Relaxed structures from a DFT study of a Si dangling bond (backed by two Si and one O) near the interface of SiO2 on Si(001)

They can include metastable forms and reference structures, such as a clean host or a free molecule. Learned potentials proposed many of the starting structures, and made any amorphous part.

A periodic cell (H11O172Si332, charge +1), relaxed in HSE06:
515
Lattice="12.1738 12.1738 0 -12.1738 12.1738 0 -0.3008 0.1299 29.8115" pbc="T T T"
O 0.971 8.331 0.035
O 0.971 20.505 0.035
O 5.984 6.083 0.134
Si -2.801 11.264 0.131
Si 9.373 11.263 0.132
O 5.983 18.256 0.133
O -8.35 13.55 0.254
O 3.824 13.551 0.253
Si 2.465 8.955 0.42
Si 2.465 21.129 0.421
O -1.739 10.115 0.511
O -1.739 22.288 0.513
Si 4.494 5.56 0.649
Si -9.902 13.099 0.569
Si 2.272 13.099 0.568
Si 4.493 17.734 0.648
Si -4.704 6.625 0.694
Si -0.444 7.685 0.654
Si -5.042 10.572 0.653
Si 7.132 10.572 0.654
Si -6.871 14.09 0.721
Si 5.303 14.091 0.72
Si -4.704 18.8 0.696
Si -0.444 19.86 0.655
Si -0.261 3.913 0.767
Si -0.262 16.087 0.766
Si -2.607 3.296 0.927
Si -2.607 15.47 0.926
O -2.302 12.502 1.024
O 9.873 12.501 1.025
Si -9.844 10.983 1.704
Si 2.33 10.983 1.704
Si 3.525 7.345 1.837
Si 3.525 19.519 1.837
Si -1.258 9.44 1.944
Si -6.05 12.252 1.949
Si 6.123 12.253 1.948
Si -1.258 21.614 1.946
Si 1.123 2.437 1.973
Si -0.067 5.878 2.006
Si -4.961 8.596 1.953
Si 7.212 8.597 1.955
Si 1.123 14.61 1.973
Si -0.068 18.051 2.006
Si -3.753 4.978 2.061
Si -7.345 15.915 2.079
Si 4.828 15.915 2.078
Si -3.753 17.151 2.062
Si -2.509 13.576 2.24
Si 9.665 13.576 2.24
Si 0.525 10.418 3.184
Si -7.992 11.561 3.163
Si 4.181 11.561 3.162
Si 0.525 22.592 3.185
Si 2.928 3.146 3.329
Si 1.773 6.646 3.274
Si -6.843 8.013 3.252
Si 5.33 8.014 3.253
Si -3.127 9.097 3.349
Si 9.047 9.097 3.35
Si 2.928 15.32 3.328
Si 1.773 18.819 3.273
Si -1.919 5.563 3.407
Si -5.527 16.462 3.424
Si 6.646 16.463 3.423
Si -1.919 17.736 3.407
Si -0.585 1.783 3.465
Si -4.363 12.865 3.455
Si 7.811 12.865 3.455
Si -0.585 13.956 3.465
Si 1.133 8.551 4.557
Si -7.416 9.805 4.641
Si 4.757 9.806 4.641
Si -8.621 13.399 4.571
Si 3.552 13.398 4.57
Si 1.133 20.725 4.557
Si -1.291 3.682 4.702
Si 2.371 4.921 4.733
Si -6.177 6.183 4.651
Si 5.996 6.183 4.651
Si -3.727 10.963 4.685
Si 8.447 10.964 4.685
Si -0.044 12.11 4.737
Si -1.293 15.855 4.702
Si 2.37 17.095 4.733
Si -0.043 24.285 4.737
Si -2.516 7.35 4.777
Si -4.965 14.661 4.801
Si 7.209 14.661 4.799
Si -2.516 19.523 4.777
Si 4.207 5.534 6.047
Si -0.644 7.976 6.03
Si 2.936 9.16 5.983
Si -5.576 10.37 6.021
Si 6.598 10.37 6.021
Si -10.388 12.788 6.024
Si 1.786 12.787 6.024
Si -6.838 14.012 6.029
Si 5.335 14.012 6.026
Si 4.207 17.707 6.046
Si -0.644 20.149 6.029
Si 2.936 21.332 5.982
Si -3.104 3.078 6.084
Si 0.526 4.31 6.053
Si -4.371 6.74 6.066
Si -1.909 11.558 6.058
Si 10.265 11.559 6.057
Si -3.104 15.25 6.086
Si 0.525 16.483 6.052
Si -4.371 18.912 6.067
Si 1.148 2.459 7.37
Si -3.741 4.907 7.414
Si -0.069 6.139 7.395
Si 3.571 7.357 7.383
Si -4.966 8.562 7.415
Si 7.205 8.561 7.414
Si -1.291 9.759 7.426
Si -9.811 10.969 7.383
Si 2.36 10.97 7.385
Si -6.185 12.198 7.381
Si 5.987 12.199 7.381
Si -2.503 13.405 7.402
Si 9.672 13.407 7.4
Si 1.144 14.631 7.369
Si -7.393 15.855 7.386
Si 4.778 15.853 7.383
Si -3.742 17.08 7.417
Si -0.07 18.312 7.394
Si 3.571 19.53 7.383
Si -1.291 21.932 7.423
Si -0.677 1.864 8.74
Si -1.901 5.527 8.748
Si 1.756 6.732 8.748
Si -7.999 11.577 8.748
Si 4.174 11.578 8.749
Si -4.35 12.813 8.733
Si 7.824 12.817 8.731
Si -0.678 14.033 8.742
Si -9.214 15.257 8.74
Si 2.957 15.255 8.736
Si -1.9 17.696 8.748
Si 1.756 18.9 8.747
Si -6.783 7.94 8.77
Si 5.39 7.94 8.771
Si -3.129 9.146 8.775
Si 0.533 10.399 8.76
Si -5.57 16.449 8.76
Si 6.603 16.45 8.753
Si -3.129 21.318 8.771
Si 0.534 22.571 8.756
Si -1.274 3.698 10.1
Si 2.377 4.905 10.106
Si -2.535 7.307 10.134
Si 1.124 8.553 10.09
Si -7.385 9.771 10.113
Si 4.782 9.768 10.113
Si -3.737 11 10.098
Si 8.434 10.999 10.091
Si -12.245 12.233 10.107
Si -0.076 12.231 10.116
Si -8.607 13.424 10.088
Si 3.556 13.423 10.087
Si -4.942 14.632 10.109
Si 7.23 14.637 10.107
Si -1.277 15.866 10.102
Si 2.373 17.073 10.107
Si -6.188 18.269 10.133
Si 5.99 18.267 10.127
Si -2.537 19.479 10.131
Si 1.126 20.725 10.085
Si 2.947 9.141 11.439
Si 10.259 11.632 11.438
Si -6.781 14.021 11.444
Si 5.384 14.031 11.434
Si -0.691 20.093 11.445
Si 2.951 21.307 11.432
Si -3.115 3.114 11.453
Si 0.569 4.289 11.46
Si 4.17 5.496 11.519
Si -4.358 6.678 11.502
Si -0.695 7.932 11.451
Si -5.562 10.399 11.458
Si 6.609 10.405 11.451
Si -1.916 11.629 11.452
Si -10.428 12.844 11.471
Si 1.744 12.838 11.479
Si -3.112 15.272 11.457
Si 0.569 16.444 11.463
Si 4.173 17.667 11.508
Si -4.354 18.847 11.506
Si -9.823 10.971 12.747
Si -1.333 21.945 12.74
Si -0.033 6.109 12.8
Si 3.53 7.35 12.846
Si -4.984 8.55 12.777
Si 7.173 8.551 12.771
Si -1.342 9.77 12.76
Si 2.327 10.962 12.761
Si -6.171 12.228 12.822
Si 5.981 12.231 12.807
Si -2.495 13.473 12.817
Si 9.677 13.475 12.798
Si -7.368 15.811 12.847
Si 4.801 15.815 12.845
Si -0.033 18.269 12.795
Si 3.54 19.519 12.838
Si 1.195 2.498 12.873
Si -3.73 4.865 12.913
Si 1.183 14.658 12.889
Si -3.735 17.027 12.909
Si -3.185 9.202 14.106
Si 0.498 10.323 14.083
Si -8.025 11.553 14.122
Si 4.135 11.56 14.119
Si 7.809 12.959 14.127
Si -3.165 21.346 14.089
Si 0.52 22.467 14.058
Si -0.689 1.948 14.172
Si -1.82 5.519 14.172
Si 1.736 6.699 14.242
Si -6.797 7.976 14.152
Si 5.371 7.977 14.161
Si -4.343 12.926 14.159
Si -0.68 14.073 14.206
Si -1.817 17.659 14.16
Si 1.748 18.852 14.222
Si -9.126 15.191 14.286
Si 3.045 15.19 14.283
Si -5.599 16.393 14.279
Si 6.573 16.402 14.272
Si -12.173 12.215 15.344
Si -2.46 7.406 15.42
Si -3.8 11.067 15.426
Si 8.234 11.057 15.371
Si -0.104 12.149 15.411
Si -2.46 19.542 15.404
Si -6.199 6.165 15.483
Si -7.391 9.783 15.531
Si 4.751 9.783 15.53
Si -6.203 18.334 15.482
Si 1.083 20.696 15.536
Si -1.252 3.729 15.631
Si 2.501 4.898 15.597
Si 1.046 8.543 15.551
Si -8.567 13.274 15.618
Si 3.581 13.275 15.617
Si -1.253 15.881 15.633
Si 2.501 17.067 15.603
Si 7.138 14.571 15.746
Si -5.026 14.564 15.75
Si 10.338 11.209 16.245
Si -4.232 6.595 16.64
Si -4.24 18.767 16.64
Si -1.892 11.43 16.717
Si -9.32 9.338 16.807
Si 2.819 9.353 16.816
Si -5.727 10.925 16.762
Si 6.371 10.93 16.804
Si -10.352 12.266 16.823
Si 1.769 12.276 16.799
Si -0.891 20.553 16.833
Si -3.288 3.559 16.877
Si 0.686 4.32 16.925
Si -0.929 8.454 16.875
Si -3.288 15.735 16.886
Si 0.675 16.502 16.928
Si 4.303 5.572 17.009
Si -6.633 13.212 17.004
Si 5.516 13.233 17
Si 4.31 17.741 17.009
O -3.886 5.065 17.109
O -3.884 17.246 17.117
O -1.431 22.098 17.104
O -1.437 9.949 17.241
O -9.856 10.797 17.311
O 2.32 10.823 17.314
O 0.409 5.764 17.617
O 0.373 17.955 17.601
H -7.383 16.517 17.702
H 4.797 16.508 17.694
O -4.322 7.628 17.897
H -2.137 12.311 17.889
O -4.316 19.826 17.878
O 3.083 8.422 18.147
O 3.087 20.579 18.14
O 1.045 3.319 18.161
O -5.292 10.153 18.154
O 6.875 10.163 18.168
O -10.916 12.92 18.195
O 1.263 12.95 18.188
O 1.052 15.531 18.183
O -2.951 3.1 18.411
O -0.838 7.827 18.377
O -2.946 15.297 18.425
O -0.837 20.027 18.37
Si 4.149 7.297 18.648
Si 4.16 19.463 18.652
Si -0.473 6.336 18.841
Si -5.137 8.678 18.805
Si 7.032 8.676 18.806
Si -0.478 18.528 18.848
O 5.549 8.062 18.941
Si 1.581 2.08 19.04
O -1.807 5.452 18.971
O -6.624 8.068 18.951
Si 1.581 14.272 19.042
O -1.82 17.663 19.001
Si -7.574 13.497 19.214
Si 4.593 13.507 19.219
O -8.983 14.344 19.224
O 3.193 14.362 19.235
Si -2.511 4.14 19.587
Si -2.509 16.333 19.601
O -7.871 12.007 19.815
O 4.302 12.014 19.814
O 3.727 6.718 20.125
O 3.73 18.889 20.129
O 0.39 6.328 20.182
O -4.332 8.832 20.19
O 7.841 8.825 20.188
O -6.556 14.281 20.196
O 5.627 14.281 20.192
O 0.405 18.53 20.172
O 0.776 1.969 20.436
O -3.773 4.632 20.434
O 0.779 14.154 20.44
O -3.774 16.811 20.45
O -1.418 3.397 20.475
O -1.405 15.595 20.479
H -10.053 11 20.626
H 2.119 11.002 20.622
O -6.096 17.907 20.805
O 6.081 17.902 20.801
H 2.403 7.945 21.071
O -3.45 11.147 21.138
O 8.72 11.14 21.129
Si -8.72 11.387 21.081
Si 3.451 11.39 21.077
O 10.584 13.038 21.131
O -1.592 13.057 21.131
O -4.183 13.634 21.093
O 7.995 13.627 21.094
H 2.416 20.134 21.087
Si -0.645 2.189 21.178
Si -0.642 14.376 21.178
Si 4.705 6.356 21.39
Si 4.713 18.529 21.391
Si -4.902 4.918 21.528
Si -4.051 9.7 21.528
Si 8.12 9.693 21.527
Si -5.631 14.193 21.52
Si 6.548 14.191 21.52
Si -4.909 17.095 21.537
Si 0.528 6.957 21.659
O 1.702 8.058 21.718
O -7.968 10.102 21.707
O 4.207 10.107 21.702
Si -3.062 12.616 21.661
Si 9.111 12.605 21.663
Si 0.538 19.142 21.66
O 1.71 20.245 21.728
O -0.856 7.666 22.06
O -5.462 15.687 22.109
O 6.722 15.684 22.106
O -0.85 19.845 22.059
O -7.121 7.7 22.203
O 5.043 7.701 22.203
O -8.826 12.531 22.22
O 3.347 12.533 22.219
O 4.004 5.234 22.306
O -5.455 9.813 22.303
O 6.717 9.806 22.302
O 4.011 17.407 22.309
O -2.987 9.025 22.511
O -2.985 21.196 22.507
O 0.788 5.7 22.639
Si -6.936 9.254 22.601
Si 5.233 9.255 22.599
O 5.855 13.251 22.649
O 0.796 17.879 22.631
O -0.406 2.649 22.705
O -6.319 13.252 22.651
O -0.404 14.83 22.709
O -4.397 5.816 22.774
O -4.406 17.991 22.785
O -2.204 4.569 23.206
Si -1.793 8.238 23.227
Si -7.842 13.315 23.227
Si 4.333 13.315 23.226
O -8.277 14.863 23.179
O 3.899 14.862 23.18
O -2.21 16.742 23.208
Si -1.79 20.411 23.226
O -3.13 12.713 23.274
O 9.044 12.695 23.276
Si 3.876 4.238 23.576
Si 3.879 16.412 23.577
Si -1.171 3.508 23.846
Si -1.17 15.687 23.848
Si -3.219 5.641 23.868
Si -3.221 17.815 23.872
O -2.444 7.033 24.096
O -2.442 19.206 24.093
Si 1.079 5.315 24.17
O -0.907 9.149 24.234
O -7.171 9.419 24.199
O 4.999 9.421 24.198
Si 1.083 17.494 24.165
O -0.909 21.325 24.233
O 2.458 4.514 24.277
O 2.459 16.689 24.274
O -0.87 12.417 24.484
O 11.306 12.417 24.484
Si -2.319 13.113 24.604
Si 9.855 13.106 24.603
O -2.071 2.52 24.745
O -0.082 4.321 24.716
O -7.935 12.636 24.698
O 4.239 12.634 24.697
O -0.083 16.508 24.713
O -7.131 16.702 24.664
O 5.045 16.699 24.667
O -2.063 14.699 24.754
O 1.143 6.666 25.033
O -10.476 11.998 24.984
O 1.697 12 24.98
O 1.149 18.846 25.026
O 4.805 7.057 25.159
O 4.807 19.23 25.16
O -3.774 5.109 25.279
O -3.77 17.285 25.285
Si -6.736 8.509 25.471
Si 5.436 8.51 25.47
O -5.114 8.503 25.635
O 7.058 8.504 25.634
Si -11.95 12.155 25.63
Si 0.224 12.155 25.628
Si -0.996 9.372 25.844
Si -9.088 12.281 25.779
Si 3.085 12.281 25.777
Si -0.997 21.546 25.844
Si 4.946 5.614 25.861
O -3.109 12.628 25.903
O 9.067 12.624 25.904
Si 4.948 17.787 25.862
O -2.584 9.416 26.121
O -2.585 21.588 26.122
O -0.244 10.743 26.305
O -0.246 22.917 26.306
Si 1.125 7.372 26.481
O 2.262 8.52 26.515
Si 1.127 19.547 26.477
O 2.262 20.697 26.516
O 0.321 1.305 26.599
O -0.302 8.13 26.636
Si -4.098 9.27 26.645
Si 8.074 9.269 26.644
O 0.321 13.479 26.598
O -0.302 20.303 26.632
O -8.867 11.009 26.742
O 3.303 11.008 26.74
O -5.891 17.903 26.745
O 6.284 17.902 26.746
Si -4.417 5.074 26.753
O 3.683 5.224 26.767
O -4.703 10.76 26.835
O 7.47 10.76 26.836
O -9.262 13.568 26.752
O 2.912 13.568 26.751
Si -4.419 17.248 26.757
O 3.685 17.397 26.768
O -7.361 8.986 26.889
O 4.811 8.988 26.888
Si -3.882 12.104 27.198
Si 8.292 12.102 27.199
O -4.706 15.731 27.21
O 7.471 15.731 27.209
Si -8.856 9.485 27.268
Si 3.316 9.484 27.267
Si -10.611 14.099 27.482
Si 1.563 14.099 27.48
O 1.754 3.546 27.638
O 1.398 6.201 27.586
O 1.754 15.719 27.637
O 1.398 18.374 27.58
Si 2.487 5.002 27.817
O -3.447 5.888 27.767
O -4.883 13.219 27.776
O 7.292 13.219 27.776
Si 2.487 17.175 27.816
O -3.45 18.06 27.773
O -4.004 8.479 28.047
O -4.006 20.651 28.047
O -2.841 11.735 28.378
O 9.333 11.734 28.379
Si -4.879 14.695 28.427
Si 7.296 14.696 28.427
Si -3.434 7.157 28.806
Si -3.435 19.331 28.808
O -9.163 9.39 28.857
O 3.01 9.39 28.855
O -10.89 13.39 28.912
O 1.285 13.39 28.911
H -0.165 4.277 29.169
H -6.134 10.487 29.227
H 6.04 10.486 29.227
H -0.166 16.451 29.168
O 3.175 5.17 29.276
O -1.91 7.425 29.348
O -6.272 14.771 29.265
O 5.903 14.771 29.264
O 3.172 17.346 29.276
O -1.91 19.601 29.349
O -3.614 14.993 29.378
O 8.561 14.993 29.379
